Relaxed structures from a DFT study of the gas-phase insertion IrF6 + SiCl2 → Ir(SiCl2F)F5

They can include metastable forms and fragments. Learned potentials proposed many of the starting structures.

A free molecule (2 Cl, 6 F, 1 Ir and 1 Si atoms, quartet), relaxed in ωB97X-D3(BJ):
10
pbc="F F F"
Ir -0.25 0.97 0.193
F -1.552 0.318 1.316
F 1.115 0.278 1.319
F 0.051 2.556 1.259
F 0.991 1.443 -1.079
F -1.582 1.483 -0.979
F -0.804 -1.594 -1.625
Si 0.203 -1.367 -0.431
Cl 2.08 -1.531 -1.069
Cl -0.252 -2.557 1.096

The reactants' complex (2 Cl, 6 F, 1 Ir and 1 Si atoms, quartet), relaxed in ωB97X-D3(BJ):
10
pbc="F F F"
Ir -0.651 0.024 1.035
F 0.617 -1.204 1.525
F 0.751 1.282 0.679
F -0.21 -0.511 -0.952
F -0.954 0.587 2.754
F -2.012 -1.238 1.274
F -1.844 1.207 0.3
Cl 0.566 -0.007 -3.681
Si 1.013 0.384 -1.743
Cl 2.725 -0.524 -1.193
